Relaxed crystal structures

FeAl4 (C2/c), relaxed in r2SCAN:
{"group": "C2/c", "cell": {"a": 13.199, "b": 11.289, "c": 8.679, "beta": 127.97}, "sites": [["Fe", "4e", 0, 0.2176, 0.25], ["Fe", "8f", 0.2103, 0.4285, 0.842], ["Al", "4c", 0.25, 0.25, 0], ["Al", "4e", 0, 0.6157, 0.25], ["Al", "8f", 0.1131, 0.0571, 0.4613], ["Al", "8f", 0.1109, 0.2918, 0.5793], ["Al", "8f", 0.1212, 0.1595, 0.1441], ["Al", "8f", 0.1187, 0.3823, 0.281], ["Al", "8f", 0.2182, 0.4705, 0.1132]]}

MoCrAl4 (F222), relaxed in r2SCAN:
{"group": "F222", "cell": {"a": 8.237, "b": 4.926, "c": 8.928}, "sites": [["Cr", "4a", 0, 0, 0], ["Mo", "4c", 0.25, 0.25, 0.25], ["Al", "8e", 0.325, 0, 0], ["Al", "8j", 0.5828, 0.25, 0.25]]}

MoCrAl4 (F222), no spin, relaxed in r2SCAN:
{"group": "F222", "cell": {"a": 8.143, "b": 4.855, "c": 8.807}, "sites": [["Cr", "4a", 0, 0, 0], ["Mo", "4c", 0.25, 0.25, 0.25], ["Al", "8e", 0.3295, 0, 0], ["Al", "8j", 0.5801, 0.25, 0.25]]}

TiMoAl2Si2 (F222), relaxed in r2SCAN:
{"group": "F222", "cell": {"a": 8.287, "b": 4.856, "c": 8.719}, "sites": [["Ti", "4a", 0, 0, 0], ["Mo", "4c", 0.25, 0.25, 0.25], ["Al", "8e", 0.3339, 0, 0], ["Si", "8j", 0.5819, 0.25, 0.25]]}

TiMoAl2Si2 (C2), relaxed in r2SCAN:
{"group": "C2", "cell": {"a": 4.847, "b": 8.267, "c": 4.954, "beta": 118.3}, "sites": [["Ti", "2a", 0, 0, 0], ["Al", "2a", 0, 0.3412, 0], ["Si", "2a", 0, 0.6684, 0], ["Mo", "2b", 0, 0.7613, 0.5], ["Al", "2b", 0, 0.0998, 0.5], ["Si", "2b", 0, 0.4328, 0.5]]}

NbVAl2Si2 (C2), relaxed in r2SCAN:
{"group": "C2", "cell": {"a": 4.878, "b": 8.273, "c": 4.978, "beta": 118.76}, "sites": [["Nb", "2a", 0, 0, 0], ["Al", "2a", 0, 0.3368, 0], ["Si", "2a", 0, 0.6699, 0], ["V", "2b", 0, 0.7555, 0.5], ["Al", "2b", 0, 0.0959, 0.5], ["Si", "2b", 0, 0.4294, 0.5]]}

TiNbMoAl3Si3 (Fdd2), relaxed in r2SCAN:
{"group": "Fdd2", "cell": {"a": 8.782, "b": 4.895, "c": 24.99}, "sites": [["Ti", "8a", 0, 0, 0], ["Al", "8a", 0, 0, 0.1143], ["Si", "8a", 0, 0, 0.2229], ["Nb", "8a", 0, 0, 0.3325], ["Al", "8a", 0, 0, 0.4464], ["Si", "8a", 0, 0, 0.5585], ["Mo", "8a", 0, 0, 0.6676], ["Al", "8a", 0, 0, 0.7783], ["Si", "8a", 0, 0, 0.8884]]}

TiMoAl2Si2 (P4/mmm), relaxed in r2SCAN:
{"group": "P4/mmm", "cell": {"a": 3.213, "c": 8.57}, "sites": [["Ti", "1a", 0, 0, 0], ["Mo", "1d", 0.5, 0.5, 0.5], ["Si", "2h", 0.5, 0.5, 0.1838], ["Al", "2g", 0, 0, 0.3412]]}

Mo3Al6Si4 (P63/mmc), relaxed in r2SCAN:
{"group": "P6_3/mmc", "cell": {"a": 7.581, "c": 8.079}, "sites": [["Mo", "6h", 0.1286, 0.2572, 0.25], ["Si", "2a", 0, 0, 0], ["Si", "6h", 0.4688, 0.9376, 0.25], ["Al", "12k", 0.2042, 0.4084, 0.9381]]}

TiMoAl2Si2 (Amm2), relaxed in r2SCAN:
{"group": "Amm2", "cell": {"a": 3.601, "b": 3.613, "c": 13.42}, "sites": [["Ti", "2a", 0, 0, 0.104], ["Al", "2a", 0, 0, 0.7618], ["Si", "2a", 0, 0, 0.4543], ["Mo", "2b", 0.5, 0, 0.915], ["Al", "2b", 0.5, 0, 0.2623], ["Si", "2b", 0.5, 0, 0.583]]}

TiMoAl2Si2 (Pmma), relaxed in r2SCAN:
{"group": "Pmma", "cell": {"a": 3.692, "b": 3.565, "c": 13.311}, "sites": [["Ti", "2e", 0.25, 0, 0.0935], ["Si", "2f", 0.25, 0.5, 0.9365], ["Al", "2f", 0.25, 0.5, 0.2536], ["Al", "2e", 0.25, 0, 0.751], ["Mo", "2f", 0.25, 0.5, 0.5919], ["Si", "2e", 0.25, 0, 0.4355]]}

TiMoAl2Si2 (Amm2), relaxed in r2SCAN:
{"group": "Amm2", "cell": {"a": 3.677, "b": 3.583, "c": 13.28}, "sites": [["Ti", "2a", 0, 0, 0.106], ["Al", "2a", 0, 0, 0.7586], ["Al", "2a", 0, 0, 0.439], ["Mo", "2b", 0.5, 0, 0.9079], ["Si", "2b", 0.5, 0, 0.2585], ["Si", "2b", 0.5, 0, 0.5677]]}
